Relaxed point defects in AlAsZnS (Pmn21)

Each is one defect in a periodic cell, named by the atoms that it adds and removes. Nearby atoms may have rearranged, and its site needn't be the most stable one. Unless it was free, the lattice is the bulk crystal's, which may come from another functional.

One S vacancy (Al12As12S11Zn12, charge +2), relaxed in r2SCAN:
47
Lattice="0 7.7967 -5.5268 0 7.7967 5.5268 11.8011 0 0" pbc="T T T"
As 1.963 8.763 -4.189
As 5.901 8.828 -4.167
As 9.842 8.759 -4.19
Zn 2.458 10.708 -2.976
Zn 9.349 10.705 -2.977
Al 2.021 6.784 -2.771
Al 5.902 6.796 -2.837
Al 9.781 6.78 -2.771
Zn 5.903 10.707 -2.664
As 0 6.714 -1.435
As 3.967 6.789 -1.391
As 7.836 6.788 -1.39
S 0.001 2.949 -1.307
S 3.929 2.963 -1.3
S 7.876 2.96 -1.298
S 3.971 10.773 -1.265
S 7.835 10.77 -1.265
Al 0.002 1.025 -0.075
Al 3.955 1.01 -0.073
Al 7.849 1.006 -0.071
Al 3.967 8.798 -0.057
Al 7.838 8.795 -0.056
Zn 0.002 4.827 0.094
Zn 3.97 4.891 0.07
Zn 7.831 4.889 0.07
Zn 3.961 12.717 0.111
Zn 7.839 12.714 0.112
Al 0.001 8.37 0.241
Zn 0.002 13.102 0.392
S 1.98 4.865 1.44
S 9.823 4.861 1.439
As 2.013 8.837 1.382
As 5.901 8.829 1.379
As 9.79 8.834 1.384
S 5.901 4.828 1.466
S 1.987 12.636 1.489
S 5.9 12.631 1.479
S 9.816 12.634 1.486
Al 2.018 6.781 2.742
Al 5.901 6.783 2.691
Al 9.781 6.777 2.74
Zn 1.967 10.716 2.895
Zn 5.903 10.712 2.875
Zn 9.837 10.714 2.894
As 3.964 6.777 4.131
As 7.837 6.774 4.132
As 11.799 6.785 4.083

One S vacancy (Al12As12S11Zn12, charge -2), relaxed in r2SCAN:
47
Lattice="0 7.7967 -5.5268 0 7.7967 5.5268 11.8011 0 0" pbc="T T T"
As 5.91 8.816 -4.17
As 1.984 8.809 -4.141
As 9.892 8.958 -4.033
Al 1.97 6.705 -2.875
Al 5.897 6.805 -2.781
Al 9.882 6.822 -2.815
Zn 5.818 10.702 -2.661
Zn 9.99 10.917 -2.404
Zn 1.618 10.2 -2.102
As 0.041 6.767 -1.402
As 3.921 6.778 -1.379
As 7.885 6.842 -1.409
S 0.02 2.938 -1.294
S 3.97 2.961 -1.27
S 7.916 2.974 -1.294
S 3.926 10.714 -1.256
S 7.737 10.809 -1.305
Zn 11.073 12.243 -0.682
Al 0.278 9.01 -0.321
Al 7.91 8.885 -0.062
Al 0.013 0.99 -0.019
Al 3.93 1 -0.042
Al 7.942 1.062 0.02
Al 3.964 8.799 0.007
Zn 0.05 4.892 0.112
Zn 7.878 4.941 0.071
Zn 3.907 12.649 0.132
Zn 7.858 12.733 0.08
Zn 3.844 4.895 0.158
As 10.006 8.93 1.17
S 9.819 4.924 1.412
As 2.01 8.752 1.428
As 5.96 8.803 1.388
S 1.981 12.579 1.443
S 5.899 4.86 1.473
S 5.913 12.66 1.489
S 9.8 12.682 1.457
S 1.926 4.731 1.573
Al 9.921 6.907 2.598
Al 1.954 6.707 2.739
Al 5.941 6.793 2.757
Zn 2.004 10.709 2.838
Zn 9.888 10.723 2.794
Zn 5.932 10.707 2.871
As 11.781 6.748 4.147
As 3.954 6.755 4.143
As 7.96 6.868 4.111

One S vacancy (Al12As12S11Zn12, charge -1, atomic moments summing to 0.5 μB), relaxed in r2SCAN:
47
Lattice="0 7.7967 -5.5268 0 7.7967 5.5268 11.8011 0 0" pbc="T T T"
As 1.967 8.791 -4.125
As 5.904 8.809 -4.146
As 9.88 8.931 -4.04
Al 1.961 6.691 -2.862
Al 5.897 6.781 -2.775
Al 9.876 6.793 -2.829
Zn 5.864 10.711 -2.661
Zn 10.001 10.862 -2.422
Zn 1.7 10.444 -2.307
As 0.029 6.795 -1.398
As 3.914 6.76 -1.378
As 7.892 6.805 -1.404
S 0.012 2.938 -1.282
S 3.952 2.963 -1.276
S 7.905 2.968 -1.287
S 3.926 10.733 -1.266
S 7.816 10.801 -1.293
Zn 11.308 12.222 -0.558
Al 0.189 9.038 -0.314
Al 7.906 8.855 -0.061
Al 3.93 1.019 -0.027
Al 11.8 0.982 -0.012
Al 7.918 1.059 0.023
Al 3.96 8.8 -0.019
Zn 0.036 4.899 0.122
Zn 7.878 4.913 0.098
Zn 3.891 12.674 0.121
Zn 7.857 12.734 0.091
Zn 3.878 4.88 0.162
As 9.973 8.905 1.207
As 1.98 8.795 1.369
As 5.946 8.813 1.373
S 1.936 12.58 1.416
S 9.827 12.648 1.431
S 5.904 4.863 1.495
S 9.839 4.876 1.466
S 5.9 12.652 1.473
S 1.923 4.717 1.591
Al 9.899 6.881 2.622
Al 1.939 6.738 2.713
Al 5.926 6.813 2.759
Zn 1.988 10.718 2.836
Zn 9.87 10.712 2.813
Zn 5.925 10.711 2.866
As 11.78 6.734 4.137
As 3.927 6.786 4.134
As 7.942 6.862 4.12

One S vacancy (Al12As12S11Zn12, charge -3, atomic moments summing to 0.4 μB), loosely relaxed in r2SCAN:
47
Lattice="0 7.7967 -5.5268 0 7.7967 5.5268 11.8011 0 0" pbc="T T T"
As 5.907 8.812 -4.172
As 1.967 8.875 -4.11
As 9.868 8.912 -4.08
Al 1.951 6.755 -2.86
Al 5.902 6.805 -2.772
Al 9.894 6.782 -2.846
Zn 5.862 10.703 -2.661
Zn 10.07 10.599 -2.169
Zn 1.63 10.439 -2.078
As 0.025 6.774 -1.39
As 3.917 6.803 -1.382
As 7.9 6.829 -1.411
S 0.011 2.948 -1.287
S 3.949 2.967 -1.277
S 7.899 2.976 -1.286
S 3.986 10.745 -1.253
S 7.746 10.781 -1.268
Zn 11.452 12.104 -0.772
Al 0.079 9.138 -0.502
Al 0.012 0.983 -0.033
Al 3.901 1.016 -0.025
Al 7.929 1.037 -0.008
Al 3.922 8.828 0.004
Al 7.894 8.857 -0.027
Zn 0.025 4.898 0.123
Zn 3.851 4.909 0.144
Zn 7.937 4.939 0.1
Zn 3.906 12.686 0.117
Zn 7.9 12.709 0.098
As 9.962 8.879 1.23
As 1.897 8.816 1.319
As 5.919 8.806 1.396
S 9.832 12.651 1.438
S 9.843 4.848 1.481
S 5.907 4.859 1.465
S 2.002 12.627 1.459
S 5.917 12.665 1.493
S 1.945 4.778 1.558
Al 9.909 6.848 2.631
Al 1.921 6.787 2.688
Al 5.917 6.789 2.755
Zn 1.973 10.712 2.809
Zn 9.875 10.714 2.795
Zn 5.921 10.713 2.878
As 3.92 6.794 4.122
As 7.927 6.831 4.111
As 11.792 6.733 4.15

One As vacancy (Al12As11S12Zn12, charge +3), loosely relaxed in r2SCAN:
47
Lattice="0 7.7967 -5.5268 0 7.7967 5.5268 11.8011 0 0" pbc="T T T"
As 2.024 8.796 -4.159
As 5.9 8.8 -4.168
As 9.778 8.794 -4.16
Al 1.977 6.778 -2.791
Al 5.901 6.78 -2.816
Al 9.823 6.776 -2.792
Zn 5.903 10.692 -2.694
Zn 2.03 10.699 -2.634
Zn 9.773 10.697 -2.634
As 3.936 6.785 -1.399
As 7.865 6.784 -1.398
As 11.799 6.796 -1.437
S 3.962 2.973 -1.31
S 7.838 2.972 -1.309
S 11.799 3.006 -1.331
S 3.958 10.747 -1.304
S 7.847 10.744 -1.302
S 0.001 10.773 -1.323
Al 3.97 1.055 -0.074
Al 7.83 1.053 -0.073
Al 0.001 8.784 -0.101
Al 3.962 8.81 -0.062
Al 7.84 8.808 -0.059
Zn 3.975 4.88 0.064
Zn 7.822 4.879 0.064
Zn 11.797 4.958 0.066
Zn 3.977 12.624 0.084
Zn 7.826 12.623 0.084
Al 0 1.477 0.291
Zn 0 12.176 0.479
As 5.899 8.793 1.382
As 1.94 8.87 1.35
As 9.863 8.866 1.351
S 1.946 4.813 1.453
S 5.898 4.829 1.469
S 9.849 4.81 1.452
S 1.998 12.632 1.469
S 5.9 12.636 1.456
S 9.803 12.63 1.47
Al 2.408 6.792 2.38
Al 9.389 6.79 2.379
Al 5.898 6.765 2.723
Zn 5.901 10.71 2.819
Zn 2.039 10.713 2.904
Zn 9.76 10.709 2.905
As 3.922 6.772 4.18
As 7.873 6.771 4.18

One As vacancy (Al12As11S12Zn12, charge -3), loosely relaxed in r2SCAN:
47
Lattice="0 7.7967 -5.5268 0 7.7967 5.5268 11.8011 0 0" pbc="T T T"
As 1.849 8.741 -4.304
As 9.948 8.738 -4.297
As 5.902 8.824 -4.102
Al 1.945 6.773 -2.858
Al 9.853 6.769 -2.856
Al 5.899 6.781 -2.757
Zn 1.887 10.633 -2.779
Zn 9.918 10.634 -2.779
Zn 5.907 10.704 -2.589
As -0.001 6.781 -1.383
As 3.902 6.789 -1.383
As 7.896 6.791 -1.382
S 3.922 2.946 -1.264
S 7.87 2.951 -1.258
S 11.795 3.005 -1.296
S 0.006 10.691 -1.318
S 3.893 10.732 -1.278
S 7.915 10.726 -1.271
Zn 0.002 13.182 -1.114
Al 3.929 0.982 -0.005
Al 7.873 0.989 -0.002
Al 0.004 8.799 0.001
Al 3.875 8.799 0.008
Al 7.929 8.793 0.016
Zn 3.845 4.891 0.138
Zn 7.958 4.897 0.145
Zn 3.903 12.699 0.135
Zn 7.896 12.702 0.135
Zn 11.797 4.893 0.153
As 5.899 8.818 1.367
S 1.962 12.66 1.43
S 9.832 12.654 1.436
S 5.901 4.831 1.477
S 1.948 4.892 1.546
As 1.939 8.731 1.48
As 9.871 8.726 1.484
S 5.898 12.626 1.52
S 9.853 4.895 1.551
Al 5.9 6.784 2.717
Zn 1.904 10.76 2.8
Zn 9.878 10.757 2.806
Zn 5.898 10.687 2.918
Al 1.717 6.847 3.224
Al 10.089 6.856 3.244
As 3.986 6.779 4.149
As 7.812 6.791 4.153
Al 11.798 8.489 4.896

One As vacancy (Al12As11S12Zn12, charge -1), relaxed in r2SCAN:
47
Lattice="0 7.7967 -5.5268 0 7.7967 5.5268 11.8011 0 0" pbc="T T T"
As 1.751 8.613 -4.428
As 5.813 8.82 -4.129
As 9.786 8.874 -4.14
Al 1.905 6.726 -2.874
Zn 1.851 10.491 -2.858
Al 5.881 6.787 -2.774
Al 9.808 6.807 -2.833
Zn 9.869 10.802 -2.673
Zn 5.843 10.69 -2.605
As 3.872 6.772 -1.413
As 7.864 6.806 -1.366
As 11.774 6.785 -1.396
S 3.91 2.913 -1.307
S 11.728 2.998 -1.301
S 3.817 10.645 -1.277
S 0.049 10.71 -1.316
S 7.85 10.789 -1.285
S 7.885 3.025 -1.24
Zn 0.764 12.962 -0.704
Al 11.458 0.832 -0.408
Al 3.875 0.944 -0.069
Al 7.803 1.066 0.009
Al 7.856 8.843 -0.033
Al 11.793 8.796 -0.002
Zn 3.953 4.856 0.064
Zn 11.77 4.908 0.14
Al 3.842 8.728 0.053
Zn 3.984 12.622 0.113
Zn 7.905 12.743 0.131
Zn 7.982 4.965 0.212
S 1.999 4.715 1.415
As 5.88 8.823 1.377
As 9.816 8.896 1.389
S 1.98 12.571 1.419
S 9.888 12.758 1.372
S 5.928 4.826 1.482
S 5.923 12.627 1.507
As 1.869 8.6 1.551
S 9.959 5.084 1.703
Al 5.966 6.784 2.705
Zn 9.842 10.879 2.763
Zn 1.885 10.644 2.855
Zn 5.927 10.702 2.911
Al 1.904 6.458 2.957
Al 10.08 7.175 3.125
As 4.03 6.71 4.133
As 7.886 6.855 4.17

One As vacancy (Al12As11S12Zn12, charge -2, atomic moments summing to 0.4 μB), loosely relaxed in r2SCAN:
47
Lattice="0 7.7967 -5.5268 0 7.7967 5.5268 11.8011 0 0" pbc="T T T"
As 1.79 8.671 -4.374
As 9.823 8.839 -4.164
As 5.835 8.819 -4.123
Al 1.906 6.73 -2.884
Al 5.885 6.781 -2.771
Al 9.82 6.79 -2.83
Zn 1.871 10.544 -2.804
Zn 9.878 10.746 -2.682
Zn 5.888 10.688 -2.595
As 3.877 6.775 -1.415
As 7.871 6.8 -1.367
As 11.785 6.793 -1.387
S 3.914 2.922 -1.313
S 11.76 3.024 -1.301
S 0.032 10.725 -1.311
S 3.859 10.672 -1.288
S 7.882 2.986 -1.243
S 7.88 10.751 -1.242
Zn 0.258 13.194 -0.993
Al 11.553 0.841 -0.427
Al 3.885 0.96 -0.061
Al 7.826 1.026 0.01
Al 3.873 8.754 0.025
Al 7.926 8.801 0.026
Al 11.798 8.812 -0.003
Zn 3.948 4.857 0.071
Zn 11.774 4.908 0.143
Zn 3.903 12.642 0.119
Zn 7.883 12.733 0.147
Zn 7.993 4.932 0.184
S 2.012 4.769 1.438
As 5.903 8.815 1.376
S 1.897 12.63 1.36
S 9.839 12.705 1.425
S 5.934 4.824 1.484
As 1.915 8.674 1.5
As 9.88 8.761 1.487
S 5.882 12.624 1.506
S 9.921 4.986 1.635
Al 5.969 6.78 2.72
Zn 1.879 10.725 2.794
Zn 9.851 10.804 2.784
Zn 5.925 10.696 2.909
Al 1.893 6.578 2.951
Al 10.21 6.981 3.309
As 4.024 6.726 4.134
As 7.894 6.824 4.167

One As vacancy (Al12As11S12Zn12, charge -4, atomic moments summing to 0.4 μB), loosely relaxed in r2SCAN:
47
Lattice="0 7.7967 -5.5268 0 7.7967 5.5268 11.8011 0 0" pbc="T T T"
As 1.857 8.748 -4.266
As 9.941 8.75 -4.262
As 5.901 8.805 -4.138
Al 1.955 6.773 -2.843
Al 5.899 6.783 -2.764
Al 9.849 6.775 -2.841
Zn 1.887 10.652 -2.762
Zn 9.923 10.651 -2.758
Zn 5.9 10.706 -2.633
As 0.003 6.775 -1.378
As 3.916 6.79 -1.371
As 7.884 6.79 -1.375
S 3.931 2.93 -1.259
S 7.869 2.936 -1.259
S 11.798 2.942 -1.279
S 0.008 10.747 -1.308
S 3.914 10.748 -1.29
S 7.886 10.747 -1.289
Zn 11.786 13.32 -0.811
Al 3.904 0.947 -0.022
Al 7.898 0.957 -0.02
Al 0.003 8.838 -0.036
Al 3.886 8.818 0.001
Al 7.92 8.817 -0.001
Zn 3.843 4.882 0.145
Zn 7.959 4.888 0.147
Zn 11.797 4.851 0.126
Zn 3.896 12.734 0.112
Zn 7.904 12.74 0.109
As 1.943 8.75 1.43
As 5.904 8.813 1.372
As 9.861 8.753 1.428
S 5.901 4.841 1.47
S 1.94 4.875 1.525
S 9.859 4.879 1.534
S 2.003 12.641 1.482
S 5.9 12.637 1.503
S 9.798 12.643 1.482
Al 5.898 6.785 2.766
Zn 1.9 10.725 2.822
Zn 9.895 10.726 2.824
Zn 5.9 10.69 2.906
Al 1.508 6.852 3.154
Al 10.287 6.865 3.158
As 3.885 6.778 4.081
As 7.909 6.793 4.084
Al 11.797 8.333 4.96

One Zn vacancy (Al12As12S12Zn11, charge -2), relaxed in r2SCAN:
47
Lattice="0 7.7967 -5.5268 0 7.7967 5.5268 11.8011 0 0" pbc="T T T"
As 1.951 8.815 -4.163
As 5.901 8.836 -4.156
As 9.847 8.813 -4.164
Al 1.875 6.801 -2.773
Al 5.898 6.801 -2.803
Al 9.921 6.802 -2.773
Zn 5.899 10.727 -2.652
Zn 1.964 10.753 -2.71
Zn 9.833 10.755 -2.717
As 3.921 6.786 -1.414
As 7.874 6.789 -1.415
S 0.001 2.987 -1.29
S 3.924 2.963 -1.304
S 7.874 2.964 -1.305
As 11.799 6.619 -1.299
S 11.798 10.741 -1.3
S 3.938 10.758 -1.277
S 7.862 10.758 -1.279
Al -0.001 1.069 -0.102
Al 11.798 8.724 -0.123
Al 3.92 1.035 -0.033
Al 7.88 1.035 -0.035
Al 3.923 8.8 -0.042
Al 7.876 8.802 -0.043
Zn 3.89 4.905 0.131
Zn 7.907 4.908 0.13
Zn 3.91 12.706 0.098
Zn 7.887 12.705 0.099
Zn 11.793 12.688 0.072
As 1.955 8.802 1.35
As 5.9 8.809 1.367
As 9.842 8.804 1.352
S 2.015 4.84 1.482
S 9.783 4.844 1.48
S 5.9 4.857 1.477
S 1.958 12.642 1.464
S 5.898 12.644 1.47
S 9.835 12.641 1.467
Al 1.966 6.74 2.683
Al 9.831 6.743 2.682
Al 5.899 6.79 2.739
Zn 1.873 10.686 2.861
Zn 5.897 10.7 2.872
Zn 9.924 10.681 2.869
As 3.924 6.811 4.136
As 7.873 6.81 4.136
As 11.798 6.792 4.116

One Al vacancy (Al11As12S12Zn12, charge -3), relaxed in r2SCAN:
47
Lattice="0 7.7967 -5.5268 0 7.7967 5.5268 11.8011 0 0" pbc="T T T"
As 1.747 8.791 -4.31
As 10.057 8.794 -4.311
As 5.902 8.801 -4.18
Al 1.961 6.887 -2.87
Al 9.844 6.888 -2.871
Al 5.901 6.805 -2.787
Zn 1.972 10.567 -2.744
Zn 9.831 10.572 -2.748
Zn 5.906 10.671 -2.662
As 0.001 6.809 -1.401
As 3.921 6.783 -1.394
As 7.882 6.788 -1.395
S 3.926 2.937 -1.281
S 7.875 2.942 -1.283
S 11.8 2.965 -1.291
S 0.001 10.746 -1.295
S 3.946 10.748 -1.279
S 7.861 10.75 -1.276
Al 3.83 0.997 0.046
Al 7.975 1.001 0.046
Zn 0.002 4.844 0.003
Al 0.002 8.82 -0.044
Al 3.921 8.804 -0.027
Al 7.884 8.806 -0.026
Zn 0.004 12.762 -0.021
Zn 3.9 4.873 0.094
Zn 7.902 4.879 0.093
Zn 3.91 12.709 0.1
Zn 7.892 12.712 0.102
As 1.969 8.812 1.388
As 5.901 8.809 1.378
As 9.837 8.82 1.387
S 1.965 4.825 1.467
S 5.902 4.836 1.475
S 9.835 4.827 1.468
S 5.899 12.64 1.494
S 1.974 12.659 1.469
S 9.828 12.662 1.467
Al 5.904 6.781 2.748
Al 1.865 6.753 2.762
Al 9.936 6.758 2.76
Zn 1.851 10.734 2.889
Zn 5.898 10.69 2.909
Zn 9.943 10.739 2.893
As 3.919 6.797 4.121
As 7.886 6.8 4.124
As 0 6.966 4.23

One Al vacancy (Al11As12S12Zn12, charge -2, atomic moments summing to 0.5 μB), loosely relaxed in r2SCAN:
47
Lattice="0 7.7967 -5.5268 0 7.7967 5.5268 11.8011 0 0" pbc="T T T"
As 1.86 8.766 -4.258
As 9.988 8.781 -4.273
As 5.897 8.807 -4.173
Al 9.837 6.841 -2.856
Al 1.934 6.8 -2.846
Al 5.901 6.79 -2.803
Zn 1.925 10.643 -2.743
Zn 9.841 10.611 -2.743
Zn 5.903 10.688 -2.665
As 3.919 6.801 -1.409
As 7.871 6.79 -1.395
As 11.786 6.801 -1.397
S 0.01 2.951 -1.255
S 3.932 2.961 -1.299
S 7.883 2.959 -1.282
S 3.919 10.738 -1.311
S 11.796 10.744 -1.301
S 7.865 10.75 -1.292
Al 3.885 1.003 -0.049
Al 7.945 1.01 -0.009
Zn 11.795 4.844 0.014
Al -0.001 8.814 -0.04
Al 3.915 8.811 -0.029
Al 7.885 8.811 -0.032
Zn 11.797 12.735 0.007
Zn 3.902 4.891 0.093
Zn 7.908 4.893 0.109
Zn 3.905 12.69 0.087
Zn 7.896 12.699 0.101
As 1.962 8.818 1.387
As 5.902 8.82 1.367
As 9.84 8.819 1.388
S 5.9 4.84 1.468
S 1.956 4.855 1.471
S 9.849 4.856 1.489
S 1.967 12.625 1.46
S 5.895 12.635 1.469
S 9.833 12.638 1.476
Al 5.91 6.787 2.723
Al 1.885 6.783 2.774
Al 9.928 6.792 2.787
Zn 1.845 10.721 2.902
Zn 5.912 10.703 2.892
Zn 9.962 10.721 2.909
As 3.936 6.778 4.11
As 7.876 6.792 4.125
As 0.02 6.952 4.273

One interstitial S atom (Al12As12S13Zn12, charge -2), loosely relaxed in r2SCAN:
49
Lattice="0 7.7967 -5.5268 0 7.7967 5.5268 11.8011 0 0" pbc="T T T"
As 5.821 8.928 -4.256
As 2.003 8.868 -4.161
As 9.86 8.893 -4.152
Al 5.743 6.853 -3.059
Al 9.789 6.825 -2.892
Al 1.889 6.834 -2.816
Zn 1.967 10.764 -2.673
Zn 5.914 10.672 -2.601
Zn 9.817 10.663 -2.538
As 7.688 6.86 -1.762
As 3.892 6.815 -1.472
S 7.873 2.942 -1.36
S 3.888 2.989 -1.385
As 11.719 6.813 -1.393
S 0.061 3.02 -1.28
S 3.921 10.758 -1.281
S 0.107 10.696 -1.183
S 7.864 10.665 -1.231
Zn 7.379 4.914 -0.294
Al 3.908 1.029 -0.161
Al 3.952 8.809 -0.06
Al 0.035 1.087 -0.011
Al 7.869 1.053 0.006
Zn 3.857 4.907 0.018
Al 0.041 8.8 0.046
Zn 0.031 12.722 0.041
Zn 3.901 12.746 0.027
Zn 0.054 4.929 0.106
Al 7.95 8.493 0.087
Zn 7.852 12.632 0.079
S 8.253 6.37 1.171
As 5.891 8.829 1.341
S 5.662 4.697 1.434
As 2.027 8.762 1.383
S 5.844 12.614 1.405
S 9.865 12.677 1.428
S 2.059 4.891 1.463
As 9.949 8.939 1.475
S 1.964 12.679 1.459
S 10.645 4.708 1.989
Al 6.258 6.7 2.506
Al 9.885 6.744 2.726
Al 2.059 6.781 2.791
Zn 1.945 10.712 2.777
Zn 5.873 10.699 2.81
Zn 9.924 10.833 2.868
As 4.121 6.798 4.038
As 0.075 6.891 4.188
As 7.947 6.817 4.286

One interstitial S atom (Al12As12S13Zn12, charge -1, atomic moments summing to 0.6 μB), relaxed in r2SCAN:
49
Lattice="0 7.7967 -5.5268 0 7.7967 5.5268 11.8011 0 0" pbc="T T T"
As 1.998 8.813 -4.184
As 5.897 8.849 -4.201
As 9.885 8.826 -4.167
Al 5.828 6.816 -2.91
Al 9.904 6.794 -2.862
Al 1.964 6.803 -2.811
Zn 2.004 10.706 -2.696
Zn 5.917 10.643 -2.594
Zn 9.94 10.641 -2.578
As 7.844 6.915 -1.625
As 0.011 6.787 -1.375
As 3.934 6.802 -1.407
S 0.085 2.976 -1.294
S 3.899 2.98 -1.313
S 7.88 2.95 -1.348
S 0.109 10.737 -1.258
S 7.907 10.748 -1.28
S 3.923 10.758 -1.289
Al 0.035 1.012 -0.07
Al 3.948 1.011 -0.098
Al 7.901 1.024 -0.023
Zn 7.545 4.76 -0.024
Al 0.059 8.825 -0.017
Al 3.928 8.837 -0.045
Zn 3.946 12.731 0.046
Zn 0.094 4.874 0.123
Zn 3.833 4.887 0.069
Al 7.902 8.773 0.06
Zn 0.046 12.712 0.061
Zn 7.894 12.685 0.066
S 7.964 6.617 1.129
As 2.004 8.774 1.381
As 5.832 8.944 1.37
As 9.964 8.956 1.409
S 5.903 12.661 1.43
S 9.879 12.663 1.438
S 5.635 4.668 1.497
S 1.996 4.859 1.5
S 1.997 12.657 1.456
S 10.187 4.655 1.599
Al 6.045 6.771 2.539
Al 9.849 6.737 2.58
Al 2.017 6.784 2.771
Zn 1.986 10.699 2.803
Zn 5.84 10.778 2.854
Zn 9.954 10.807 2.877
As 0.004 6.801 4.103
As 4.05 6.801 4.067
As 7.922 6.814 4.169

One interstitial As atom (Al12As13S12Zn12, charge +1), loosely relaxed in r2SCAN:
49
Lattice="0 7.7967 -5.5268 0 7.7967 5.5268 11.8011 0 0" pbc="T T T"
As 9.998 8.602 -4.25
As 2.051 8.72 -4.168
As 5.922 8.866 -4.134
Al 2.004 6.724 -2.776
Al 9.903 6.659 -2.77
Al 5.877 6.86 -2.767
Zn 2.094 10.617 -2.735
Zn 5.676 10.746 -2.677
Zn 8.984 11.577 -2.551
As 10.147 9.643 -2.052
As 7.88 6.894 -1.446
S 0.045 2.904 -1.261
S 3.96 2.954 -1.27
As 0.063 6.67 -1.343
As 3.945 6.803 -1.348
S 7.9 3.006 -1.249
S 0.297 10.588 -1.204
S 3.857 10.727 -1.212
S 7.361 10.932 -1.052
Al 0.167 0.924 -0.113
Al 3.998 0.993 -0.062
Al 7.891 1.096 0.016
Zn 7.763 5.007 0.007
Al 3.963 8.786 0.04
Al 7.901 8.884 -0.033
Zn 0.094 4.789 0.14
Zn 3.964 4.89 0.095
Al 0.113 8.654 0.071
Zn 0.009 12.644 0.126
Zn 3.96 12.655 0.167
Zn 7.79 12.829 0.282
S 9.751 5.07 1.33
As 5.954 8.806 1.421
As 9.877 8.891 1.385
S 2.023 4.769 1.493
S 5.907 4.876 1.488
As 2.041 8.731 1.494
S 1.972 12.586 1.494
S 9.844 12.554 1.481
S 5.859 12.682 1.601
Al 9.837 6.905 2.732
Al 2.045 6.688 2.775
Al 5.929 6.801 2.777
Zn 2.005 10.68 2.895
Zn 5.928 10.697 2.905
Zn 9.871 10.695 2.944
As 0.024 6.683 4.1
As 3.988 6.727 4.195
As 7.91 6.839 4.209

One interstitial As atom (Al12As13S12Zn12, charge +3), loosely relaxed in r2SCAN:
49
Lattice="0 7.7967 -5.5268 0 7.7967 5.5268 11.8011 0 0" pbc="T T T"
As 5.888 8.83 -4.152
As 9.847 8.823 -4.155
As 1.965 8.849 -4.111
Al 1.965 6.783 -2.838
Al 5.834 6.806 -2.817
Al 9.901 6.801 -2.815
Zn 5.81 10.728 -2.696
Zn 9.92 10.725 -2.705
Zn 1.959 10.708 -2.609
As 0.024 6.732 -1.401
As 3.908 6.738 -1.404
As 7.867 6.866 -1.434
S 7.867 10.976 -1.444
S 3.946 2.948 -1.311
S 11.798 2.943 -1.311
S 7.87 2.988 -1.295
S 11.782 10.748 -1.253
S 3.942 10.754 -1.256
Al 7.873 9.092 -0.32
Al 0.061 8.751 -0.121
Al 3.87 8.756 -0.12
Al 0.029 1.053 -0.003
Al 3.906 1.061 0.001
Al 7.867 1.102 0.017
Zn 7.864 4.831 0.068
Zn 0.063 4.851 0.085
Zn 3.881 4.86 0.083
Zn 0.026 12.643 0.154
Zn 3.906 12.644 0.157
Zn 7.872 12.707 0.154
As 7.857 7.184 1.391
As 1.962 8.803 1.39
As 5.915 8.869 1.364
As 9.822 8.86 1.37
S 1.975 4.812 1.492
S 5.847 4.877 1.471
S 9.885 4.867 1.459
S 1.965 12.608 1.5
S 9.824 12.646 1.472
S 5.916 12.651 1.469
Al 1.969 6.761 2.698
Al 5.716 6.716 2.888
Al 10.021 6.708 2.874
Zn 1.971 10.704 2.875
Zn 5.915 10.784 2.921
Zn 9.828 10.775 2.921
As 0.107 6.783 4.243
As 7.871 6.861 4.156
As 3.823 6.789 4.251

One interstitial As atom (Al12As13S12Zn12, charge -1), loosely relaxed in r2SCAN:
49
Lattice="0 7.7967 -5.5268 0 7.7967 5.5268 11.8011 0 0" pbc="T T T"
As 1.944 8.892 -4.164
As 9.776 8.831 -4.121
As 5.811 8.899 -4.131
Al 1.943 6.824 -2.902
Al 5.837 6.823 -2.882
Al 9.782 6.757 -2.874
Zn 1.83 10.778 -2.678
Zn 5.78 10.722 -2.575
Zn 9.607 10.548 -2.443
As 3.893 6.789 -1.466
As 7.796 6.796 -1.494
As 11.786 6.83 -1.532
S 7.786 2.893 -1.399
S 11.792 2.878 -1.401
S 3.902 2.957 -1.351
S 3.813 10.74 -1.236
S 11.706 10.684 -1.213
S 7.654 10.651 -1.087
Zn 0.395 4.877 -0.265
Al 3.887 1.054 -0.055
Zn 7.729 4.854 -0.133
Al 3.858 8.76 -0.054
Al 11.757 1.049 0.017
Al 7.784 1.081 0.035
Zn 4.078 4.908 0.02
Al 7.765 8.682 0.045
Al 11.731 8.733 -0.012
Zn 3.857 12.679 0.117
Zn 7.777 12.692 0.119
Zn 11.731 12.658 0.101
S 2.273 4.85 1.437
As 1.909 8.72 1.362
As 5.788 8.704 1.395
As 9.765 8.687 1.395
S 5.856 4.83 1.521
S 1.903 12.616 1.47
S 5.812 12.625 1.477
S 9.762 12.584 1.468
S 11.219 4.837 1.69
As 9.01 4.699 1.815
Al 1.887 6.712 2.737
Al 5.828 6.744 2.81
Al 9.747 6.72 2.84
Zn 1.946 10.642 2.789
Zn 5.833 10.648 2.79
Zn 9.789 10.631 2.803
As 3.845 6.79 4.188
As 11.751 6.819 4.234
As 7.759 6.866 4.273

One interstitial As atom (Al12As13S12Zn12, charge -3), relaxed in r2SCAN:
49
Lattice="0 7.7967 -5.5268 0 7.7967 5.5268 11.8011 0 0" pbc="T T T"
As 1.957 8.957 -4.27
As 9.873 9.014 -4.069
As 5.885 8.955 -4.048
Al 2.001 6.93 -2.992
Al 9.819 6.883 -2.864
Al 5.932 6.832 -2.824
Zn 9.708 11.05 -2.666
Zn 1.936 10.73 -2.615
Zn 5.949 10.941 -2.621
As 0.079 6.926 -1.598
As 3.893 6.885 -1.532
S 0.062 2.93 -1.448
S 3.921 2.962 -1.386
S 7.91 2.973 -1.36
As 7.891 6.785 -1.414
S 3.911 10.751 -1.208
S 11.757 10.774 -1.239
S 7.797 10.597 -0.859
Zn 0.38 4.977 -0.287
Al 11.741 1.058 -0.088
Zn 3.601 4.977 -0.143
Al 3.988 1.082 -0.037
Zn 8.308 4.882 -0.004
Al 3.975 8.78 -0.009
Al 11.746 8.788 -0.044
Al 7.878 1.199 0.123
Zn 0.014 12.723 0.118
Zn 3.911 12.717 0.116
Zn 7.86 12.717 0.146
Al 7.856 8.657 0.169
S 10.452 4.943 1.061
As 1.957 8.724 1.32
S 5.112 4.908 1.446
S 1.889 4.851 1.508
As 5.862 8.619 1.508
As 9.866 8.593 1.474
S 5.86 12.646 1.523
S 1.967 12.656 1.485
S 9.867 12.655 1.515
As 7.799 4.71 2.276
Al 9.648 6.421 2.729
Al 6.003 6.504 2.801
Al 1.953 6.758 2.783
Zn 2.008 10.621 2.76
Zn 5.937 10.647 2.815
Zn 9.835 10.615 2.769
As 11.72 6.779 4.134
As 3.951 6.825 4.195
As 7.856 6.988 4.409
